Relaxed structures: Pnma ThSe2(100) on P4/nmm NaMgAs(001)

1 cell of ThSe2(100) on 2 of NaMgAs(001), with [010] along [100]; the film is strained by −1.5% and −3.9% in the plane and +2.6% along its normal. The learned potential PET-MAD placed the film on the substrate, for up to three pairs of terminations. DFT then relaxed up to 6 Å on each side of the interface, with the rest of the substrate held and the rest of the film rigid, and the same atoms of each slab alone.

The interface (12 As, 12 Mg, 12 Na, 24 Se and 12 Th atoms), relaxed in r2SCAN+rVV10:
72
Lattice="4.3654 0 0 0 8.7307 0 0 0 60.48" pbc="T T F"
Na 4.359 2.186 7.897
Na 4.359 6.552 7.897
As 2.172 0.003 8.817
As 2.172 4.369 8.817
Mg 4.353 -0.001 10.375
Mg 2.173 2.184 10.377
Mg 4.353 4.365 10.375
Mg 2.173 6.549 10.377
As 4.358 2.185 11.905
As 4.358 6.55 11.905
Na 2.183 0 12.919
Na 2.183 4.365 12.919
Na 0 2.183 14.828
Na 0 6.548 14.828
As 2.183 0 15.873
As 2.183 4.365 15.873
Mg 0 0 17.416
Mg 2.183 2.183 17.416
Mg 0 4.365 17.416
Mg 2.183 6.548 17.416
As 0 2.183 18.958
As 0 6.548 18.958
Na 2.183 0 20.003
Na 2.183 4.365 20.003
Na 0 2.183 21.912
Na 0 6.548 21.912
As 2.18 4.393 22.924
As 2.179 8.708 22.913
Mg 2.179 2.185 24.436
Mg 4.362 4.389 24.495
Mg 2.179 6.545 24.522
Mg 4.361 8.715 24.463
As 4.361 2.179 25.947
As 4.362 6.563 26.068
Na 2.177 8.71 27.085
Na 2.188 4.206 27.241
Se 2.157 1.947 29.261
Se 4.338 4.828 29.914
Th 4.339 1.824 31.103
Th 2.155 5.731 31.512
Se 2.156 8.498 31.733
Se 2.156 3.227 32.9
Se 4.338 6.178 33.537
Se 4.338 0.889 34.063
Th 4.339 3.565 35.147
Th 2.156 7.994 35.098
Se 2.155 5.257 36.004
Se 2.155 1.784 36.798
Se 4.34 7.659 37.322
Se 4.338 4.184 38.117
Th 4.339 1.511 39.045
Th 2.154 5.879 38.978
Se 2.158 8.552 39.911
Se 2.157 3.293 40.701
Se 4.338 6.148 41.229
Se 4.341 0.895 42.024
Th 2.158 7.927 42.881
Th 4.339 3.565 42.958
Se 2.155 5.257 43.815
Se 2.155 1.784 44.609
Se 4.34 7.659 45.133
Se 4.338 4.184 45.928
Th 2.154 5.879 46.789
Th 4.339 1.511 46.855
Se 2.157 8.572 47.846
Se 2.155 3.245 48.369
Se 4.338 6.204 48.972
Se 4.341 0.964 50.259
Th 4.341 3.766 50.496
Th 2.16 7.592 50.853
Se 2.158 4.449 52.096
Se 4.343 7.214 52.606

The strained slab of Pnma ThSe2(100) alone (24 Se and 12 Th atoms), relaxed in r2SCAN+rVV10:
36
Lattice="4.3654 0 0 0 8.7307 0 0 0 38.4" pbc="T T F"
Se 2.15 1.893 7.512
Se 4.334 4.793 8.181
Th 4.333 1.789 9.28
Th 2.151 5.696 9.722
Se 2.15 8.464 10.041
Se 2.151 3.216 11.175
Se 4.333 6.144 11.8
Se 4.333 0.871 12.319
Th 2.15 7.96 13.29
Th 4.333 3.536 13.396
Se 2.15 5.229 14.253
Se 2.149 1.755 15.047
Se 4.334 7.63 15.571
Se 4.332 4.155 16.366
Th 2.148 5.85 17.227
Th 4.333 1.482 17.294
Se 2.152 8.523 18.16
Se 2.151 3.265 18.95
Se 4.332 6.12 19.477
Se 4.335 0.867 20.273
Th 2.152 7.899 21.13
Th 4.333 3.536 21.206
Se 2.15 5.229 22.064
Se 2.149 1.755 22.857
Se 4.334 7.63 23.382
Se 4.332 4.155 24.177
Th 2.148 5.85 25.038
Th 4.333 1.482 25.104
Se 2.151 8.544 26.095
Se 2.149 3.217 26.618
Se 4.332 6.175 27.221
Se 4.335 0.935 28.507
Th 4.335 3.738 28.745
Th 2.154 7.564 29.102
Se 2.152 4.42 30.345
Se 4.337 7.186 30.855
